Relaxed structures from a DFT study of As on Si's site next to Zn on Si's site in Si (Fd-3m)

They can include metastable forms, forms that only their symmetry keeps from distorting, and reference structures, such as a clean host or a free molecule. Many lattices were held, and may come from another functional. Learned potentials proposed many of the starting structures, and made any amorphous part.

A supercell with the defect (1 As, 214 Si and 1 Zn atoms, charge -1), relaxed in r2SCAN:
216
Lattice="16.3327 0 0 0 0 16.3327 0 -16.3327 0" pbc="T T T"
Si 0.682 -15.653 0.684
Si 6.122 -15.652 0.68
Si 11.569 -15.653 0.683
Si 3.403 -12.931 0.681
Si 8.846 -12.931 0.681
Si 14.292 -12.93 0.682
Si 0.682 -10.21 0.679
Si 6.124 -10.208 0.681
Si 11.57 -10.207 0.681
Si 3.403 -7.485 0.682
Si 8.847 -7.486 0.681
Si 14.291 -7.484 0.678
Si 0.681 -4.763 0.682
Si 6.124 -4.764 0.682
Si 11.569 -4.765 0.68
Si 3.402 -2.042 0.682
Si 8.848 -2.042 0.68
Si 14.292 -2.043 0.684
Si 4.763 -14.293 2.043
Si 10.208 -14.291 2.043
Si 15.652 -14.291 2.044
Si 2.042 -11.563 2.036
Si 7.485 -11.569 2.042
Si 12.931 -11.569 2.042
Si 15.653 -8.852 2.035
Si 4.764 -8.845 2.043
Si 10.209 -8.846 2.042
Si 2.043 -6.123 2.044
Si 7.485 -6.125 2.042
Si 12.932 -6.124 2.041
Si 4.763 -3.403 2.044
Si 10.202 -3.403 2.035
Si 15.654 -3.402 2.046
Si 2.041 -0.682 2.047
Si 7.491 -0.681 2.037
Si 12.931 -0.68 2.043
Si 3.404 -15.652 3.406
Si 8.848 -15.652 3.405
Si 14.299 -15.66 3.409
Si 0.684 -12.92 3.392
Si 6.124 -12.931 3.404
Si 11.571 -12.932 3.405
Si 3.403 -10.207 3.404
Si 8.846 -10.208 3.403
Si 14.291 -10.21 3.404
Si 0.678 -7.495 3.393
Si 6.122 -7.484 3.406
Si 11.57 -7.486 3.403
Si 3.395 -4.756 3.412
Si 8.845 -4.764 3.404
Si 14.29 -4.766 3.404
Si 0.681 -2.043 3.412
Si 6.133 -2.039 3.395
Si 11.557 -2.044 3.391
Si 2.035 -14.277 4.75
Si 12.915 -3.397 4.747
Si 7.485 -14.293 4.765
Si 12.934 -14.295 4.764
Si 4.763 -11.569 4.764
Si 10.209 -11.57 4.763
Si 15.654 -11.572 4.765
Si 2.043 -8.844 4.764
Si 7.485 -8.845 4.763
Si 12.932 -8.846 4.764
Si 4.761 -6.121 4.767
Si 10.208 -6.124 4.763
Si 15.661 -6.134 4.752
Si 2.038 -3.4 4.783
Si 7.483 -3.403 4.764
Si 4.772 -0.689 4.755
Si 10.211 -0.682 4.766
Si 15.655 -0.684 4.778
Si 0.714 -15.653 6.115
Si 6.121 -15.652 6.124
Si 11.577 -15.655 6.132
Si 3.405 -12.933 6.123
Si 8.846 -12.931 6.124
Si 14.294 -12.938 6.132
Si 0.681 -10.206 6.125
Si 6.124 -10.207 6.125
Si 11.569 -10.208 6.124
Si 3.395 -7.477 6.132
Si 8.845 -7.485 6.124
Si 14.29 -7.483 6.122
Si 0.65 -4.764 6.124
Si 6.116 -4.756 6.132
Si 11.571 -4.767 6.122
Si 14.289 -2.076 6.113
Si 3.4 -2.014 6.127
Si 8.845 -2.042 6.126
Si 4.778 -14.277 7.492
Si 10.207 -14.293 7.485
Si 15.672 -14.304 7.481
Si 2.045 -11.569 7.483
Si 7.492 -11.563 7.485
Si 12.933 -11.568 7.485
Si 10.202 -8.852 7.485
Si 4.763 -8.844 7.484
Si 15.655 -8.841 7.485
Si 2.039 -6.104 7.488
Si 7.484 -6.123 7.484
Si 12.916 -6.139 7.491
Si 4.744 -3.4 7.489
Si 10.209 -3.405 7.483
Si 15.64 -3.404 7.479
Si 2.044 -0.669 7.484
Si 7.481 -0.682 7.486
Si 12.944 -0.699 7.481
Si 3.412 -15.653 8.813
Si 8.843 -15.653 8.846
Si 14.262 -15.621 8.849
Si 0.681 -12.929 8.846
Si 6.135 -12.92 8.844
Si 11.56 -12.921 8.844
Si 3.402 -10.206 8.847
Si 8.849 -10.21 8.845
Si 14.292 -10.204 8.845
Si 0.682 -7.476 8.845
Si 6.134 -7.495 8.849
Si 11.559 -7.496 8.843
Si 8.846 -4.763 8.847
Si 14.293 -4.772 8.81
Zn 0.738 -2.103 8.79
Si 6.115 -2.043 8.846
Si 11.569 -2.042 8.846
Si 3.403 -4.764 8.877
Si 2.047 -14.304 10.188
Si 7.484 -14.291 10.208
Si 12.913 -14.273 10.215
Si 4.762 -11.572 10.206
Si 10.206 -11.565 10.209
Si 15.655 -11.565 10.205
Si 7.493 -8.852 10.207
Si 2.042 -8.841 10.205
Si 12.932 -8.843 10.207
Si 4.775 -6.134 10.199
Si 10.212 -6.122 10.205
Si 15.658 -6.107 10.202
Si 2.049 -3.404 10.22
Si 7.481 -3.402 10.206
Si 12.946 -3.406 10.187
Si 4.749 -0.683 10.205
Si 10.205 -0.682 10.206
As 15.655 -0.681 10.205
Si 6.118 -15.66 11.562
Si 11.56 -15.651 11.571
Si 0.678 -15.621 11.598
Si 3.395 -12.938 11.566
Si 8.845 -12.93 11.568
Si 14.29 -12.921 11.57
Si 0.682 -10.204 11.568
Si 6.123 -10.21 11.569
Si 11.57 -10.205 11.568
Si 3.405 -7.483 11.57
Si 8.85 -7.484 11.569
Si 14.3 -7.477 11.56
Si 0.717 -4.772 11.568
Si 6.123 -4.766 11.57
Si 11.578 -4.755 11.565
Si 3.415 -2.076 11.572
Si 8.844 -2.043 11.568
Si 14.261 -2.038 11.599
Si 4.763 -14.295 12.926
Si 10.205 -14.288 12.932
Si 15.645 -14.273 12.947
Si 2.043 -11.568 12.927
Si 7.485 -11.569 12.929
Si 12.928 -11.564 12.932
Si 4.764 -8.846 12.928
Si 10.21 -8.845 12.929
Si 15.653 -8.843 12.928
Si 2.036 -6.139 12.944
Si 7.487 -6.124 12.928
Si 12.936 -6.122 12.924
Si 4.781 -3.397 12.945
Si 10.209 -3.403 12.927
Si 15.673 -3.406 12.915
Si 2.046 -0.699 12.916
Si 7.484 -0.68 12.929
Si 12.913 -0.673 12.947
Si 3.395 -15.655 14.283
Si 8.845 -15.653 14.291
Si 14.29 -15.651 14.3
Si 0.684 -12.921 14.3
Si 6.123 -12.932 14.289
Si 11.568 -12.929 14.292
Si 3.404 -10.208 14.291
Si 8.847 -10.207 14.29
Si 14.292 -10.205 14.29
Si 0.685 -7.497 14.302
Si 6.124 -7.486 14.291
Si 11.572 -7.483 14.288
Si 3.405 -4.767 14.289
Si 8.848 -4.765 14.291
Si 14.295 -4.755 14.282
Si 0.681 -2.042 14.291
Si 6.136 -2.044 14.303
Si 11.56 -2.044 14.3
Si 15.655 -6.122 15.648
Si 4.762 -0.682 15.649
Si 2.043 -14.293 15.653
Si 7.484 -14.291 15.652
Si 12.928 -14.288 15.655
Si 4.764 -11.57 15.651
Si 10.207 -11.568 15.653
Si 15.651 -11.565 15.654
Si 2.042 -8.852 15.658
Si 7.486 -8.846 15.652
Si 12.931 -8.845 15.65
Si 4.764 -6.124 15.652
Si 10.21 -6.125 15.65
Si 2.045 -3.405 15.651
Si 7.492 -3.403 15.658
Si 12.933 -3.403 15.651
Si 10.205 -0.679 15.655
Si 15.654 -0.682 15.655
